Relaxed structures from a DFT study of the reaction H2* → 2 H* on Ir(111) precovered with 2.9 CH2CHCH2 per nm²

They can include metastable forms and reference structures, such as a clean host or a free molecule. Learned potentials proposed many of the starting structures, and made any amorphous part.

A slab (C9H15Ir96), relaxed in rev-vdW-DF2 with the first 64 atoms held:
120
Lattice="10.9144 0 0 -5.4572 9.4522 0 0 0 27.5" pbc="T T F"
Ir 1.364 0.788 6
Ir 4.093 0.788 6
Ir 6.822 0.788 6
Ir 9.55 0.788 6
Ir 0 3.151 6
Ir 2.729 3.151 6
Ir 5.457 3.151 6
Ir 8.186 3.151 6
Ir -1.364 5.514 6
Ir 1.364 5.514 6
Ir 4.093 5.514 6
Ir 6.822 5.514 6
Ir -2.729 7.877 6
Ir 0 7.877 6
Ir 2.729 7.877 6
Ir 5.457 7.877 6
Ir 0 0 8.228
Ir 2.729 0 8.228
Ir 5.457 0 8.228
Ir 8.186 0 8.228
Ir -1.364 2.363 8.228
Ir 1.364 2.363 8.228
Ir 4.093 2.363 8.228
Ir 6.822 2.363 8.228
Ir -2.729 4.726 8.228
Ir 0 4.726 8.228
Ir 2.729 4.726 8.228
Ir 5.457 4.726 8.228
Ir -4.093 7.089 8.228
Ir -1.364 7.089 8.228
Ir 1.364 7.089 8.228
Ir 4.093 7.089 8.228
Ir 0 1.575 10.456
Ir 2.729 1.575 10.456
Ir 5.457 1.575 10.456
Ir 8.186 1.575 10.456
Ir -1.364 3.938 10.456
Ir 1.364 3.938 10.456
Ir 4.093 3.938 10.456
Ir 6.822 3.938 10.456
Ir -2.729 6.301 10.456
Ir 0 6.301 10.456
Ir 2.729 6.301 10.456
Ir 5.457 6.301 10.456
Ir -4.093 8.665 10.456
Ir -1.364 8.665 10.456
Ir 1.364 8.665 10.456
Ir 4.093 8.665 10.456
Ir 1.364 0.788 12.684
Ir 4.093 0.788 12.684
Ir 6.822 0.788 12.684
Ir 9.55 0.788 12.684
Ir 0 3.151 12.684
Ir 2.729 3.151 12.684
Ir 5.457 3.151 12.684
Ir 8.186 3.151 12.684
Ir -1.364 5.514 12.684
Ir 1.364 5.514 12.684
Ir 4.093 5.514 12.684
Ir 6.822 5.514 12.684
Ir -2.729 7.877 12.684
Ir 0 7.877 12.684
Ir 2.729 7.877 12.684
Ir 5.457 7.877 12.684
Ir 5.46 0.006 14.91
Ir -1.359 2.382 14.923
Ir 1.373 2.358 14.878
Ir 4.109 2.362 14.919
Ir 6.817 2.352 14.894
Ir -2.72 4.714 14.905
Ir -0.001 4.729 14.918
Ir 2.752 4.716 14.915
Ir 5.452 4.719 14.899
Ir -4.085 7.098 14.913
Ir -1.35 7.081 14.892
Ir 1.362 7.079 14.91
Ir 4.102 7.095 14.897
Ir -2.741 9.434 14.917
Ir 2.742 9.447 14.907
Ir 5.456 9.441 14.909
Ir 0.021 1.596 17.044
Ir 6.848 3.938 17.043
Ir -2.737 6.298 17.044
Ir 5.455 6.28 17.047
Ir 2.71 1.561 17.055
Ir 8.185 1.565 17.058
Ir 1.401 3.908 17.051
Ir 2.74 6.305 17.056
Ir -1.341 8.658 17.054
Ir 1.376 8.656 17.07
Ir 5.468 1.546 17.176
Ir 0.026 6.304 17.168
Ir 4.086 8.649 17.168
Ir -1.354 3.918 17.292
Ir 4.101 3.94 17.308
Ir -4.066 8.658 17.315
C 5.276 1.899 19.27
C 5.025 3.352 19.298
C -1.313 5.018 19.292
C -0.184 5.965 19.263
C 4.501 8.657 19.264
C -5.017 9.134 19.301
C -1.184 3.604 19.423
C 3.742 3.959 19.436
C -3.875 8.289 19.433
H 0.58 0.751 19.51
H 5.902 3.989 19.483
H -2.304 5.451 19.484
H 4.435 1.306 19.656
H -0.205 3.201 19.699
H 2.894 3.322 19.707
H 0.751 5.541 19.654
H -0.412 6.929 19.736
H -4.041 7.237 19.685
H 4.379 7.638 19.658
H 3.792 9.349 19.737
H 6.219 1.61 19.751
H 8.881 3.031 19.803
H 3.68 4.983 19.816
H -2.947 8.712 19.828
